Relaxed crystal structures

As2O2S (P21/c), relaxed in r2SCAN+rVV10:
{"group": "P2_1/n", "cell": {"a": 10.444, "b": 8.31, "c": 4.238, "beta": 89.04}, "sites": [["As", "4e", 0.2535, 0.1567, 0.7867], ["As", "4e", 0.4293, 0.33, 0.2857], ["O", "4e", 0.3665, 0.1486, 0.4653], ["O", "4e", 0.3194, 0.3383, 0.9657], ["S", "4e", 0.0947, 0.289, 0.5211]]}

As2O2S (P21/c), relaxed in r2SCAN+rVV10:
{"group": "P2_1/n", "cell": {"a": 5.373, "b": 13.682, "c": 5.176, "beta": 92.86}, "sites": [["As", "4e", 0.2722, 0.1104, 0.1302], ["As", "4e", 0.3518, 0.3391, 0.0143], ["O", "4e", 0.4547, 0.2197, 0.1189], ["O", "4e", 0.9804, 0.1652, 0.1993], ["S", "4e", 0.684, 0.4241, 0.2055]]}

As2O2S (P1), relaxed in r2SCAN+rVV10:
{"group": "P1", "cell": {"a": 10.937, "b": 12.106, "c": 4.51, "alpha": 78.1, "beta": 91.13, "gamma": 101.75}, "sites": [["As", "1a", 0.1505, 0.086, 0.04], ["As", "1a", 0.6457, 0.0848, 0.0263], ["As", "1a", 0.2629, 0.3651, -0.1391], ["As", "1a", 0.7684, 0.3592, -0.1148], ["As", "1a", 0.4715, 0.4257, 0.3352], ["As", "1a", 0.9756, 0.4206, 0.3626], ["As", "1a", 0.4678, 0.1488, 0.4802], ["As", "1a", 0.9674, 0.144, 0.4965], ["As", "1a", 0.6938, 0.6846, 0.4283], ["As", "1a", 0.9281, 0.8227, -0.1431], ["As", "1a", 0.2262, 0.8255, -0.1607], ["As", "1a", 0.3975, 0.6857, 0.421], ["O", "1a", 0.2661, 0.2155, -0.0084], ["O", "1a", 0.7676, 0.2084, 0.0106], ["O", "1a", 0.4232, 0.4145, -0.0398], ["O", "1a", 0.9282, 0.4051, -0.0123], ["O", "1a", 0.5116, 0.1399, 0.1071], ["O", "1a", 0.0125, 0.1333, 0.1248], ["O", "1a", 0.5328, 0.2999, 0.4504], ["O", "1a", 0.0373, 0.2923, 0.4745], ["O", "1a", 0.1034, 0.0901, 0.6544], ["O", "1a", 0.6067, 0.1032, 0.6331], ["O", "1a", 0.3123, 0.3796, 0.4745], ["O", "1a", 0.8163, 0.3715, 0.4999], ["S", "1a", 0.8296, 0.6455, 0.1091], ["S", "1a", 0.7885, 0.8629, 0.4946], ["S", "1a", 0.5605, 0.7582, 0.0851], ["S", "1a", 0.3782, 0.8633, 0.477], ["S", "1a", 0.2427, 0.6476, 0.0938], ["S", "1a", 0.0569, 0.7513, 0.589]]}

As2O2Se (P1), relaxed in r2SCAN+rVV10:
{"group": "P1", "cell": {"a": 11.732, "b": 12.593, "c": 4.506, "alpha": 68.47, "beta": 90.9, "gamma": 102.93}, "sites": [["As", "1a", 0.1505, 0.091, 0.04], ["As", "1a", 0.632, 0.0986, 0.0373], ["As", "1a", 0.2698, 0.3716, 0.7504], ["As", "1a", 0.784, 0.3617, 0.7537], ["As", "1a", 0.4651, 0.4475, 0.1802], ["As", "1a", 0.9778, 0.4251, 0.2002], ["As", "1a", 0.4763, 0.1768, 0.446], ["As", "1a", 0.9825, 0.1518, 0.4728], ["As", "1a", 0.69, 0.7091, 0.2493], ["As", "1a", 0.9396, 0.8219, 0.638], ["As", "1a", 0.2174, 0.8258, 0.6323], ["As", "1a", 0.4149, 0.7133, 0.2494], ["O", "1a", 0.2661, 0.2184, 0.954], ["O", "1a", 0.7652, 0.2073, -0.0267], ["O", "1a", 0.42, 0.4239, 0.8232], ["O", "1a", 0.9344, 0.4024, 0.8398], ["O", "1a", 0.5236, 0.176, 0.0714], ["O", "1a", 0.0235, 0.1396, 0.1052], ["O", "1a", 0.5367, 0.3318, 0.3478], ["O", "1a", 0.0471, 0.3049, 0.3641], ["O", "1a", 0.1118, 0.1046, 0.6449], ["O", "1a", 0.6032, 0.1292, 0.6235], ["O", "1a", 0.3176, 0.3832, 0.3609], ["O", "1a", 0.8305, 0.3596, 0.3787], ["Se", "1a", 0.8131, 0.6396, -0.031], ["Se", "1a", 0.8154, 0.892, 0.2121], ["Se", "1a", 0.5741, 0.8092, -0.1639], ["Se", "1a", 0.3719, 0.8951, 0.2082], ["Se", "1a", 0.2569, 0.6427, -0.0329], ["Se", "1a", 0.0548, 0.7268, 0.4192]]}

As2O2S (P1), relaxed in r2SCAN+rVV10:
{"group": "P1", "cell": {"a": 11.1, "b": 12.613, "c": 4.5, "alpha": 68.66, "beta": 90.95, "gamma": 102.62}, "sites": [["As", "1a", 0.1505, 0.089, 0.04], ["As", "1a", 0.6407, 0.0896, 0.0556], ["As", "1a", 0.2693, 0.3713, 0.7517], ["As", "1a", 0.7751, 0.3643, 0.7641], ["As", "1a", 0.4763, 0.4369, 0.1922], ["As", "1a", 0.9805, 0.4264, 0.2108], ["As", "1a", 0.4692, 0.1589, 0.4746], ["As", "1a", 0.9714, 0.1476, 0.4759], ["As", "1a", 0.7056, 0.6989, 0.2076], ["As", "1a", 0.9478, 0.8213, 0.5874], ["As", "1a", 0.2359, 0.824, 0.5825], ["As", "1a", 0.4192, 0.7019, 0.2082], ["O", "1a", 0.2676, 0.219, 0.9506], ["O", "1a", 0.7683, 0.2119, 0.9757], ["O", "1a", 0.4285, 0.4208, 0.8267], ["O", "1a", 0.9337, 0.4119, 0.8413], ["O", "1a", 0.5131, 0.1509, 0.1043], ["O", "1a", 0.0141, 0.1335, 0.1098], ["O", "1a", 0.5381, 0.3125, 0.3701], ["O", "1a", 0.0427, 0.2988, 0.3732], ["O", "1a", 0.1075, 0.0981, 0.6496], ["O", "1a", 0.6035, 0.1104, 0.6501], ["O", "1a", 0.3186, 0.386, 0.3579], ["O", "1a", 0.8232, 0.3702, 0.3788], ["S", "1a", 0.8313, 0.6475, 0.9153], ["S", "1a", 0.8204, 0.8733, 0.1873], ["S", "1a", 0.5815, 0.7862, 0.8327], ["S", "1a", 0.3858, 0.8753, 0.1848], ["S", "1a", 0.2663, 0.6493, 0.914], ["S", "1a", 0.0699, 0.7377, 0.3813]]}

As2O2S (Pc), relaxed in r2SCAN+rVV10:
{"group": "Pc", "cell": {"a": 13.937, "b": 11.48, "c": 8.078, "beta": 98.62}, "sites": [["As", "2a", 0, 0.0149, 0], ["As", "2a", 0.1103, 0.2198, 0.2291], ["As", "2a", 0.1098, 0.2205, 0.8295], ["As", "2a", 0.2338, 0.0264, 0.0602], ["As", "2a", 0.2614, 0.4737, 0.0664], ["As", "2a", 0.3844, 0.2792, 0.8988], ["As", "2a", 0.3856, 0.2804, 0.2987], ["As", "2a", 0.4952, 0.4848, 0.1247], ["As", "2a", 0.7041, 0.3639, 0.9446], ["As", "2a", 0.7066, 0.3611, 0.4451], ["As", "2a", 0.7877, 0.1375, 0.718], ["As", "2a", 0.7919, 0.1378, 0.2154], ["O", "2a", 0.0143, 0.1162, 0.8352], ["O", "2a", 0.015, 0.1148, 0.1743], ["O", "2a", 0.1063, 0.2881, 0.0286], ["O", "2a", 0.1188, 0.0489, 0.5302], ["O", "2a", 0.2125, 0.1244, 0.2251], ["O", "2a", 0.2121, 0.1248, 0.8851], ["O", "2a", 0.2823, 0.3751, 0.9023], ["O", "2a", 0.2833, 0.3758, 0.2424], ["O", "2a", 0.3764, 0.4512, 0.5948], ["O", "2a", 0.3888, 0.2118, 0.1002], ["O", "2a", 0.4799, 0.3835, 0.9527], ["O", "2a", 0.481, 0.3853, 0.292], ["S", "2a", 0.6462, 0.2257, 0.7498], ["S", "2a", 0.6508, 0.2227, 0.2502], ["S", "2a", 0.7135, 0.0001, 0.0357], ["S", "2a", 0.7819, 0.4993, 0.3035], ["S", "2a", 0.8455, 0.2772, 0.0479], ["S", "2a", 0.8478, 0.2747, 0.5547]]}

As2O2S (P1), relaxed in r2SCAN+rVV10:
{"group": "P1", "cell": {"a": 5.5, "b": 12.57, "c": 9.095, "alpha": 79.42, "beta": 92.02, "gamma": 92.91}, "sites": [["As", "1a", 0.2725, 0.0773, 0.0564], ["As", "1a", 0.2721, 0.0741, 0.5491], ["As", "1a", 0.4116, 0.3383, -0.0245], ["As", "1a", 0.416, 0.3323, 0.4807], ["As", "1a", 0.8037, 0.3935, 0.2219], ["As", "1a", 0.8105, 0.3924, 0.7235], ["As", "1a", 0.8866, 0.1333, 0.2778], ["As", "1a", 0.8951, 0.1337, 0.7802], ["As", "1a", 0.6522, 0.7426, 0.0562], ["As", "1a", 0.1366, 0.8439, 0.8363], ["As", "1a", -0.0053, 0.7247, 0.5647], ["As", "1a", 0.4949, 0.624, 0.3875], ["O", "1a", 0.4617, 0.1977, 0.0428], ["O", "1a", 0.4715, 0.1909, 0.5384], ["O", "1a", 0.7095, 0.385, 0.0341], ["O", "1a", 0.7153, 0.3791, 0.5362], ["O", "1a", 0.981, 0.1241, 0.0945], ["O", "1a", 0.989, 0.122, 0.5966], ["O", "1a", -0.0295, 0.274, 0.2712], ["O", "1a", -0.0174, 0.2738, 0.7722], ["O", "1a", 0.1763, 0.0854, 0.3575], ["O", "1a", 0.182, 0.0842, 0.8624], ["O", "1a", 0.5064, 0.347, 0.2901], ["O", "1a", 0.5127, 0.3443, 0.7891], ["S", "1a", 0.035, 0.8123, 0.0793], ["S", "1a", 0.5383, 0.8816, 0.8784], ["S", "1a", 0.5569, 0.7981, 0.272], ["S", "1a", 0.6136, 0.6546, 0.6152], ["S", "1a", 0.0985, 0.5902, 0.4484], ["S", "1a", 0.1025, 0.6677, 0.8104]]}

As2O2S (P1), relaxed in r2SCAN+rVV10:
{"group": "P1", "cell": {"a": 5.503, "b": 12.761, "c": 9.066, "alpha": 79.41, "beta": 92.14, "gamma": 92.4}, "sites": [["As", "1a", 0.2725, 0.0745, 0.053], ["As", "1a", 0.2719, 0.0689, 0.5513], ["As", "1a", 0.4034, 0.3318, 0.9782], ["As", "1a", 0.4069, 0.322, 0.4773], ["As", "1a", 0.8002, 0.3829, 0.2223], ["As", "1a", 0.7942, 0.3844, 0.723], ["As", "1a", 0.8865, 0.1256, 0.2794], ["As", "1a", 0.8913, 0.1294, 0.7767], ["As", "1a", 0.6334, 0.7379, 0.7721], ["As", "1a", 0.1307, 0.8342, 0.9489], ["As", "1a", 0.9926, 0.71, 0.2759], ["As", "1a", 0.5075, 0.6174, 0.5009], ["O", "1a", 0.4567, 0.1927, 0.0434], ["O", "1a", 0.472, 0.1838, 0.537], ["O", "1a", 0.703, 0.3764, 0.033], ["O", "1a", 0.7024, 0.371, 0.5351], ["O", "1a", 0.978, 0.1146, 0.0948], ["O", "1a", 0.9903, 0.1224, 0.5929], ["O", "1a", 0.9678, 0.2641, 0.2687], ["O", "1a", 0.9667, 0.2679, 0.7747], ["O", "1a", 0.1772, 0.0787, 0.3581], ["O", "1a", 0.1826, 0.0839, 0.8584], ["O", "1a", 0.5026, 0.3369, 0.2879], ["O", "1a", 0.4961, 0.3397, 0.7887], ["S", "1a", 0.0047, 0.8133, 0.7169], ["S", "1a", 0.5259, 0.8698, 0.8883], ["S", "1a", 0.517, 0.7907, 0.525], ["S", "1a", 0.6078, 0.6443, 0.2582], ["S", "1a", 0.115, 0.5717, 0.4514], ["S", "1a", 0.0797, 0.6595, 1.0554]]}
